Relaxed surfaces of LaNiGe2 (Cmcm)

Miller indices refer to the conventional cell with roughly a = 4.3 Å, b = 16.9 Å, c = 4.2 Å. A slab's termination, or an adsorbate's site, needn't be the most stable one. Unless it was free, the lattice is the bulk crystal's, which may come from another functional.

A (131) slab with C added as an adsorbate (1 C, 12 Ge, 6 La and 6 Ni atoms), relaxed in RPBE with the first 13 atoms held:
25
Lattice="6.1422 0 0 1.4688 9.7156 0 0 0 22.6528" pbc="T T F"
Ni 5.439 4.272 7.113
Ge 7.022 8.432 7.114
La 2.277 5.471 7.254
Ge 0.951 2.552 7.367
Ge 3.746 2.602 7.371
Ge 5.305 6.593 7.483
La 3.838 9.48 7.604
Ni 5.396 0.897 8.086
Ni 2.364 2.926 9.435
Ge 3.912 7.066 9.729
La 5.429 4.1 9.849
Ge 0.778 1.214 10.062
Ge 3.985 1.222 10.091
Ge 2.336 5.161 10.346
La 6.966 8.067 10.262
Ni 3.844 9.223 10.659
Ni 5.445 1.166 12.113
La 2 2.788 12.541
C 6.032 4.542 12.611
Ge 1.255 5.86 12.748
Ge 2.605 9.476 12.833
Ge 5.073 9.539 12.794
La 4.218 6.421 12.856
Ni 6.893 8.12 13.057
Ge 4.95 3.172 13.291

A (131) slab with C added as an adsorbate (1 C, 12 Ge, 6 La and 6 Ni atoms), relaxed in RPBE with the first 13 atoms held:
25
Lattice="6.1422 0 0 1.4688 9.7156 0 0 0 22.6528" pbc="T T F"
Ni 5.439 4.272 7.113
Ge 7.022 8.432 7.114
La 2.277 5.471 7.254
Ge 0.951 2.552 7.367
Ge 3.746 2.602 7.371
Ge 5.305 6.593 7.483
La 3.838 9.48 7.604
Ni 5.396 0.897 8.086
Ni 2.364 2.926 9.435
Ge 3.912 7.066 9.729
La 5.429 4.1 9.849
Ge 0.778 1.214 10.062
Ge 3.985 1.222 10.091
La 6.916 8.046 10.349
Ge 2.327 5.074 10.437
Ni 3.849 9.236 10.747
Ni 5.554 1.639 12.042
La 2.498 2.514 12.564
C 4.205 9.423 12.642
Ge 0.991 5.475 12.723
Ge 2.264 9.577 12.788
La 3.996 6.838 12.931
Ge 5.372 3.751 13.084
Ni 7.058 7.732 13.248
Ge 5.762 9.681 13.777

A (131) slab (12 Ge, 6 La and 6 Ni atoms), relaxed in RPBE with the first 13 atoms held:
24
Lattice="6.1422 0 0 1.4688 9.7156 0 0 0 22.6528" pbc="T T F"
Ni 5.439 4.272 7.113
Ge 7.022 8.432 7.114
La 2.277 5.471 7.254
Ge 0.951 2.552 7.367
Ge 3.746 2.602 7.371
Ge 5.305 6.593 7.483
La 3.838 9.48 7.604
Ni 5.396 0.897 8.086
Ni 2.364 2.926 9.435
Ge 3.912 7.066 9.729
La 5.429 4.1 9.849
Ge 0.778 1.214 10.062
Ge 3.985 1.222 10.091
La 6.944 8.051 10.305
Ge 2.324 5.083 10.426
Ni 3.868 9.226 10.719
Ni 5.515 1.537 12.065
La 2.395 2.67 12.552
Ge 0.924 5.557 12.671
Ge 2.49 9.543 12.787
Ge 5.281 9.601 12.795
La 3.953 6.678 12.899
Ge 5.353 3.715 13.037
Ni 6.932 7.877 13.044
